Relaxed structures from a DFT study of interstitial H in amorphous In-Ga-Zn oxide (In:Ga:Zn = 1:3:6)

They can include metastable forms and reference structures, such as a clean host or a free molecule. Learned potentials proposed many of the starting structures, and made any amorphous part.

A periodic cell (Ga21HIn7O84Zn42, charge -1), relaxed in r2SCAN:
155
Lattice="12.5908 0 0 0 12.5908 0 0 0 12.5908" pbc="T T T"
Zn 1.442 0.452 0.231
O 2.61 7.62 0.19
Zn 9.56 3.849 0.3
Ga 1.334 6.335 0.44
O 11.322 4.594 0.568
O 10.763 9.207 0.708
Zn 0.378 3.568 0.845
O 1.992 4.685 0.822
Zn 10.813 7.089 0.977
Ga 11.756 10.737 1.107
O 7.685 0.287 1.232
Ga 9.465 0.825 1.231
Zn 9.01 10.152 1.313
Zn 4.694 10.996 1.414
O 10.272 11.783 1.415
Ga 6.239 3.213 1.529
O 5.35 9.099 1.476
O 4.225 2.317 1.575
O 8.091 4.071 1.592
In 7.388 6.094 1.647
O 5.465 4.913 1.707
Zn 3.488 4.132 1.789
O 0.062 6.815 1.82
O 2.902 10.339 1.795
In 3.406 8.37 1.942
O 9.329 6.805 2.12
O 1.833 0.355 2.261
O 0.12 10.347 2.636
O 0.612 3.386 2.849
Zn 3.698 1.088 2.948
O 9.592 1.724 2.857
O 5.052 12.192 2.885
Zn 6.79 0.541 2.955
O 8.105 10.058 3.032
Ga 1.764 11.133 2.978
Zn 0.588 1.536 3.117
Zn 12.253 5.152 3.146
Zn 6.487 8.948 3.139
O 6.588 2.463 3.193
O 3.312 6.758 3.164
Zn 12.524 8.423 3.15
Zn 9.007 3.578 3.286
O 6.563 6.974 3.405
Zn 4.91 5.75 3.479
O 3.671 3.998 3.788
O 10.513 4.804 3.938
Ga 9.668 6.554 3.93
Ga 10.239 0.911 4.346
O 11.062 7.757 4.284
O 1.493 8.5 4.312
Zn 1.895 3.766 4.434
O 12.046 0.958 4.455
O 5.416 9.547 4.627
Ga 8.376 10.926 4.617
Ga 2.229 6.888 4.674
O 2.518 11.203 4.653
O 7.444 12.549 4.72
In 5.296 3.012 4.763
O 0.946 5.521 4.768
In 4.656 11.468 4.835
O 4.208 1.194 4.917
Ga 7.468 6.133 4.983
O 10.06 11.731 4.962
O 8.259 4.224 5.125
O 5.79 5.083 5.142
H 7.633 3.608 5.593
O 9.545 1.895 5.753
Zn 1.644 9.831 5.767
O 1.683 2.572 5.915
Zn 12.438 2.042 6.033
O 12.306 10.11 6.049
Zn 9.962 3.968 6.055
O 7.947 9.925 6.078
Ga 7.913 1.092 6.159
O 3.191 6.691 6.214
In 11.262 8.337 6.241
Zn 6.223 8.814 6.218
O 6.684 2.478 6.34
Ga 11.332 11.6 6.347
Zn 4.659 5.401 6.631
Zn 0.24 5.501 6.64
O 7.129 7.031 6.587
O 11.717 3.769 6.757
O 5.02 11.81 6.849
O 12.198 0.416 7.134
In 4.016 1.185 7.062
O 4.055 3.465 7.276
O 12.564 7.263 7.344
O 2.287 9.258 7.546
Zn 2.129 3.414 7.565
O 9.645 8.244 7.585
O 8.05 0.205 7.749
O 4.931 8.856 7.681
Ga 8.826 9.935 7.678
Ga 3.477 7.671 7.801
O 10.337 11.008 7.848
O 9.293 5.139 7.916
Ga 8.462 6.809 7.871
Zn 3.642 10.693 7.931
O 2.616 12.455 7.878
Zn 6.509 2.871 8.281
Ga 0.966 0.355 8.382
O 1.096 4.87 8.352
O 4.512 6.124 8.407
Zn 12.227 3.463 8.626
O 5.287 1.42 8.749
Zn 0.825 8.367 8.691
In 6.3 12.161 8.665
O 7.515 10.134 8.948
O 1.096 2.125 8.959
Zn 4.284 4.184 9.183
O 8.192 2.724 9.336
Zn 5.807 9.218 9.376
Zn 8.827 0.932 9.454
Ga 9.319 4.17 9.489
O 7.704 7.131 9.505
O 2.432 7.336 9.461
O 4.85 10.985 9.539
Ga 11.055 11.58 9.498
O 6.112 4.383 9.644
O 0.324 11.668 9.569
Zn 5.917 6.423 9.725
O 10.662 0.733 9.847
Ga 1.821 5.618 9.908
O 11.061 3.767 10.092
O 2.833 4.133 10.388
O 0.115 9.003 10.359
O 10.236 10.41 10.622
Zn 8.37 10.541 10.649
O 7.552 12.438 10.597
Zn 1.943 2.442 10.763
O 5.183 8.081 10.798
Ga 0.938 10.52 10.938
Zn 3.825 11.771 10.943
Zn 7.077 3.451 11.032
Zn 3.228 8.338 11.056
O 2.699 10.214 11.056
Zn 11.326 1.89 11.234
O 8.684 4.648 11.204
Zn 8.562 6.66 11.184
Zn 11.467 5.303 11.329
O 0.673 5.995 11.294
Zn 11.02 8.763 11.254
O 2.922 0.87 11.532
O 10.437 6.968 11.58
O 0.478 2.086 12.127
Ga 6.967 12.126 12.321
Zn 4.539 1.507 12.437
O 6.226 2.501 12.398
Zn 6.247 8.673 12.371
O 7.575 10.279 12.432
O 9.863 1.965 12.49
O 7.276 7.093 12.5
O 0.338 11.442 12.451
O 5.138 12.11 12.466

A periodic cell (Ga21HIn7O84Zn42, charge -1), relaxed in HSE06:
155
Lattice="12.5908 0 0 0 12.5908 0 0 0 12.5908" pbc="T T T"
Zn 1.444 0.452 0.229
O 2.616 7.614 0.185
Zn 9.562 3.846 0.3
Ga 1.331 6.341 0.435
O 11.328 4.585 0.555
O 10.77 9.218 0.7
Zn 0.39 3.572 0.835
O 1.994 4.703 0.832
Zn 10.809 7.108 0.972
Ga 11.761 10.738 1.103
O 7.689 0.272 1.231
Ga 9.462 0.821 1.245
Zn 9.017 10.164 1.319
Zn 4.698 10.993 1.432
O 10.283 11.788 1.409
Ga 6.251 3.228 1.53
O 5.359 9.097 1.476
O 4.204 2.312 1.577
O 8.096 4.079 1.606
O 5.472 4.917 1.707
In 7.4 6.095 1.66
Zn 3.498 4.131 1.783
O 0.061 6.823 1.808
O 2.913 10.319 1.813
In 3.429 8.36 1.912
O 9.331 6.808 2.119
O 1.826 0.344 2.268
O 0.126 10.344 2.626
O 0.625 3.377 2.838
O 9.583 1.716 2.869
O 5.047 12.185 2.907
Zn 6.787 0.537 2.959
Zn 3.7 1.085 2.956
O 8.116 10.057 3.042
Ga 1.766 11.123 2.973
Zn 0.581 1.529 3.124
Zn 12.268 5.144 3.143
Zn 6.493 8.947 3.146
O 6.559 2.453 3.179
O 3.333 6.799 3.18
Zn 12.515 8.422 3.158
Zn 9.044 3.591 3.287
O 6.572 6.97 3.402
Zn 4.915 5.754 3.481
O 3.682 4.011 3.789
O 10.527 4.818 3.921
Ga 9.67 6.551 3.926
O 11.043 7.77 4.294
O 1.462 8.491 4.339
Ga 10.224 0.91 4.36
Zn 1.901 3.777 4.427
O 12.025 0.975 4.453
O 5.43 9.559 4.632
Ga 8.384 10.925 4.622
O 2.514 11.191 4.647
Ga 2.232 6.898 4.673
O 7.475 12.556 4.713
In 5.301 3.016 4.75
O 0.957 5.53 4.764
In 4.635 11.451 4.836
O 4.212 1.212 4.926
Ga 7.471 6.129 4.986
O 10.066 11.729 4.967
O 8.262 4.213 5.118
O 5.792 5.079 5.147
H 7.635 3.597 5.573
O 9.54 1.888 5.77
Zn 1.622 9.831 5.771
O 1.665 2.585 5.902
Zn 12.428 2.044 6.033
Zn 9.934 3.963 6.106
O 7.954 9.936 6.085
O 12.286 10.103 6.075
Ga 7.904 1.094 6.159
O 3.188 6.695 6.213
In 11.259 8.329 6.24
Zn 6.23 8.819 6.223
O 6.685 2.483 6.325
Ga 11.322 11.597 6.357
Zn 4.628 5.381 6.623
Zn 0.239 5.499 6.635
O 7.142 7.035 6.584
O 11.708 3.771 6.764
O 5.013 11.808 6.835
O 12.2 0.407 7.13
In 4.028 1.18 7.053
O 4.038 3.453 7.29
O 12.542 7.256 7.348
O 2.294 9.258 7.544
Zn 2.113 3.394 7.563
O 9.644 8.245 7.574
O 8.03 0.214 7.749
O 4.931 8.852 7.682
Ga 8.829 9.933 7.682
Ga 3.483 7.67 7.795
O 9.284 5.133 7.924
Ga 8.466 6.809 7.867
Zn 3.636 10.703 7.93
O 10.324 11.02 7.856
O 2.614 12.473 7.86
Zn 6.51 2.865 8.274
Ga 0.966 0.356 8.373
O 1.096 4.868 8.35
O 4.514 6.124 8.4
Zn 12.226 3.476 8.63
O 5.293 1.409 8.725
Zn 0.831 8.359 8.681
In 6.296 12.159 8.654
O 7.518 10.133 8.947
O 1.088 2.12 8.955
Zn 4.277 4.194 9.181
O 8.19 2.726 9.336
Zn 5.796 9.235 9.371
Zn 8.817 0.932 9.453
Ga 9.312 4.166 9.498
O 7.714 7.113 9.501
O 2.435 7.327 9.452
O 4.849 11.001 9.529
Ga 11.057 11.585 9.498
O 6.104 4.375 9.636
O 0.324 11.679 9.568
Zn 5.921 6.423 9.708
O 10.65 0.727 9.858
Ga 1.818 5.615 9.902
O 11.053 3.776 10.09
O 0.12 9.014 10.347
O 2.823 4.132 10.381
O 10.238 10.408 10.607
Zn 8.375 10.554 10.645
O 7.541 12.435 10.599
Zn 1.946 2.43 10.756
O 5.192 8.092 10.795
Ga 0.94 10.524 10.93
Zn 7.065 3.458 11.027
Zn 3.23 8.334 11.046
O 2.697 10.214 11.048
Zn 3.832 11.763 10.956
Zn 11.319 1.889 11.244
O 8.681 4.642 11.206
Zn 8.559 6.651 11.191
Zn 11.03 8.768 11.245
Zn 11.469 5.315 11.33
O 0.679 5.997 11.291
O 2.932 0.868 11.536
O 10.434 6.976 11.576
O 0.482 2.081 12.125
Ga 6.971 12.114 12.322
O 6.225 2.515 12.409
Zn 6.26 8.66 12.374
O 7.583 10.277 12.428
O 0.346 11.434 12.448
Zn 4.547 1.5 12.457
O 9.869 1.96 12.513
O 7.278 7.077 12.516
O 5.145 12.102 12.477
